Relaxed structures: Mg2ZnN2

A uniaxial stress strained Mg2ZnN2 along [100]. Positive strain is tensile. Indices refer to the conventional cell of the ordered crystal (I4/mmm). The atoms and the rest of the lattice relaxed, so that the only stress is the imposed one.

Mg2ZnN2 (I4/mmm), relaxed in r2SCAN (VASP):
{"group": "I4/mmm", "cell": {"a": 3.121, "c": 12.159}, "sites": [["Mg", "4e", 0, 0, 0.3275], ["N", "4e", 0, 0, 0.1508], ["Zn", "2a", 0, 0, 0]]}

Mg2ZnN2 (I4/mmm), relaxed in TM (VASP):
{"group": "I4/mmm", "cell": {"a": 3.11, "c": 12.171}, "sites": [["Mg", "4e", 0, 0, 0.3287], ["N", "4e", 0, 0, 0.1514], ["Zn", "2a", 0, 0, 0]]}

Mg2ZnN2 (I4/mmm), relaxed in vdW-DF-C09 (SIESTA):
{"group": "I4/mmm", "cell": {"a": 3.134, "c": 12.224}, "sites": [["Mg", "4e", 0, 0, 0.3297], ["N", "4e", 0, 0, 0.1507], ["Zn", "2a", 0, 0, 0]]}

Mg2ZnN2 (I4/mmm), -2% uniaxial strain along [100], relaxed in r2SCAN (VASP):
{"group": "Immm", "cell": {"a": 3.058, "b": 3.124, "c": 12.188}, "sites": [["Mg", "4i", 0, 0, 0.3277], ["N", "4i", 0, 0, 0.1505], ["Zn", "2a", 0, 0, 0]]}

Mg2ZnN2 (I4/mmm), -2% uniaxial strain along [100], relaxed in PBEsol (VASP):
{"group": "Immm", "cell": {"a": 3.062, "b": 3.129, "c": 12.166}, "sites": [["Mg", "4i", 0, 0, 0.3283], ["N", "4i", 0, 0, 0.1504], ["Zn", "2a", 0, 0, 0]]}

Mg2ZnN2 (I4/mmm), -2% uniaxial strain along [100], relaxed in TM (VASP):
{"group": "Immm", "cell": {"a": 3.048, "b": 3.115, "c": 12.203}, "sites": [["Mg", "4i", 0, 0, 0.3288], ["N", "4i", 0, 0, 0.1511], ["Zn", "2a", 0, 0, 0]]}

Mg2ZnN2 (I4/mmm), -2% uniaxial strain along [100], relaxed in vdW-DF-C09 (SIESTA):
{"group": "Immm", "cell": {"a": 3.072, "b": 3.141, "c": 12.251}, "sites": [["Mg", "4i", 0, 0, 0.3297], ["N", "4i", 0, 0, 0.1505], ["Zn", "2a", 0, 0, 0]]}

Mg2ZnN2 (I4/mmm), -1% uniaxial strain along [100], relaxed in r2SCAN (VASP):
{"group": "Immm", "cell": {"a": 3.089, "b": 3.122, "c": 12.174}, "sites": [["Mg", "4i", 0, 0, 0.3276], ["N", "4i", 0, 0, 0.1506], ["Zn", "2a", 0, 0, 0]]}

Mg2ZnN2 (I4/mmm), -1% uniaxial strain along [100], relaxed in PBEsol (VASP):
{"group": "Immm", "cell": {"a": 3.093, "b": 3.127, "c": 12.151}, "sites": [["Mg", "4i", 0, 0, 0.3282], ["N", "4i", 0, 0, 0.1506], ["Zn", "2a", 0, 0, 0]]}

Mg2ZnN2 (I4/mmm), -1% uniaxial strain along [100], relaxed in TM (VASP):
{"group": "Immm", "cell": {"a": 3.079, "b": 3.112, "c": 12.186}, "sites": [["Mg", "4i", 0, 0, 0.3288], ["N", "4i", 0, 0, 0.1513], ["Zn", "2a", 0, 0, 0]]}

Mg2ZnN2 (I4/mmm), -1% uniaxial strain along [100], relaxed in vdW-DF-C09 (SIESTA):
{"group": "Immm", "cell": {"a": 3.104, "b": 3.137, "c": 12.237}, "sites": [["Mg", "4i", 0, 0, 0.3297], ["N", "4i", 0, 0, 0.1506], ["Zn", "2a", 0, 0, 0]]}

Mg2ZnN2 (I4/mmm), +1% uniaxial strain along [100], relaxed in r2SCAN (VASP):
{"group": "Immm", "cell": {"a": 3.12, "b": 3.152, "c": 12.144}, "sites": [["Mg", "4i", 0, 0, 0.3274], ["N", "4i", 0, 0, 0.1509], ["Zn", "2a", 0, 0, 0]]}

Mg2ZnN2 (I4/mmm), +1% uniaxial strain along [100], relaxed in PBEsol (VASP):
{"group": "Immm", "cell": {"a": 3.123, "b": 3.156, "c": 12.122}, "sites": [["Mg", "4i", 0, 0, 0.3281], ["N", "4i", 0, 0, 0.1508], ["Zn", "2a", 0, 0, 0]]}

Mg2ZnN2 (I4/mmm), +1% uniaxial strain along [100], relaxed in TM (VASP):
{"group": "Immm", "cell": {"a": 3.108, "b": 3.141, "c": 12.159}, "sites": [["Mg", "4i", 0, 0, 0.3286], ["N", "4i", 0, 0, 0.1515], ["Zn", "2a", 0, 0, 0]]}

Mg2ZnN2 (I4/mmm), +1% uniaxial strain along [100], relaxed in vdW-DF-C09 (SIESTA):
{"group": "Immm", "cell": {"a": 3.13, "b": 3.166, "c": 12.208}, "sites": [["Mg", "4i", 0, 0, 0.3297], ["N", "4i", 0, 0, 0.1508], ["Zn", "2a", 0, 0, 0]]}

Mg2ZnN2 (I4/mmm), +2% uniaxial strain along [100], relaxed in r2SCAN (VASP):
{"group": "Immm", "cell": {"a": 3.12, "b": 3.183, "c": 12.129}, "sites": [["Mg", "4i", 0, 0, 0.3273], ["N", "4i", 0, 0, 0.151], ["Zn", "2a", 0, 0, 0]]}

Mg2ZnN2 (I4/mmm), +2% uniaxial strain along [100], relaxed in PBEsol (VASP):
{"group": "Immm", "cell": {"a": 3.122, "b": 3.187, "c": 12.107}, "sites": [["Mg", "4i", 0, 0, 0.328], ["N", "4i", 0, 0, 0.1509], ["Zn", "2a", 0, 0, 0]]}

Mg2ZnN2 (I4/mmm), +2% uniaxial strain along [100], relaxed in TM (VASP):
{"group": "Immm", "cell": {"a": 3.107, "b": 3.172, "c": 12.143}, "sites": [["Mg", "4i", 0, 0, 0.3286], ["N", "4i", 0, 0, 0.1516], ["Zn", "2a", 0, 0, 0]]}

Mg2ZnN2 (I4/mmm), +2% uniaxial strain along [100], relaxed in vdW-DF-C09 (SIESTA):
{"group": "Immm", "cell": {"a": 3.126, "b": 3.198, "c": 12.192}, "sites": [["Mg", "4i", 0, 0, 0.3297], ["N", "4i", 0, 0, 0.151], ["Zn", "2a", 0, 0, 0]]}

Mg2ZnN2 (I4/mmm), +2% uniaxial strain along [100], other dimensions held, relaxed in r2SCAN (VASP):
{"group": "Immm", "cell": {"a": 3.121, "b": 3.183, "c": 12.159}, "sites": [["Mg", "4i", 0, 0, 0.3273], ["N", "4i", 0, 0, 0.1509], ["Zn", "2a", 0, 0, 0]]}

Mg2ZnN2 (I4/mmm), +2% uniaxial strain along [100], other dimensions held, relaxed in PBEsol (VASP):
{"group": "Immm", "cell": {"a": 3.125, "b": 3.187, "c": 12.136}, "sites": [["Mg", "4i", 0, 0, 0.3279], ["N", "4i", 0, 0, 0.1508], ["Zn", "2a", 0, 0, 0]]}

Mg2ZnN2 (I4/mmm), +2% uniaxial strain along [100], other dimensions held, relaxed in TM (VASP):
{"group": "Immm", "cell": {"a": 3.11, "b": 3.172, "c": 12.17}, "sites": [["Mg", "4i", 0, 0, 0.3285], ["N", "4i", 0, 0, 0.1515], ["Zn", "2a", 0, 0, 0]]}

Mg2ZnN2 (I4/mmm), +2% uniaxial strain along [100], other dimensions held, relaxed in vdW-DF-C09 (SIESTA):
{"group": "Immm", "cell": {"a": 3.135, "b": 3.198, "c": 12.224}, "sites": [["Mg", "4i", 0, 0, 0.3297], ["N", "4i", 0, 0, 0.1508], ["Zn", "2a", 0, 0, 0]]}
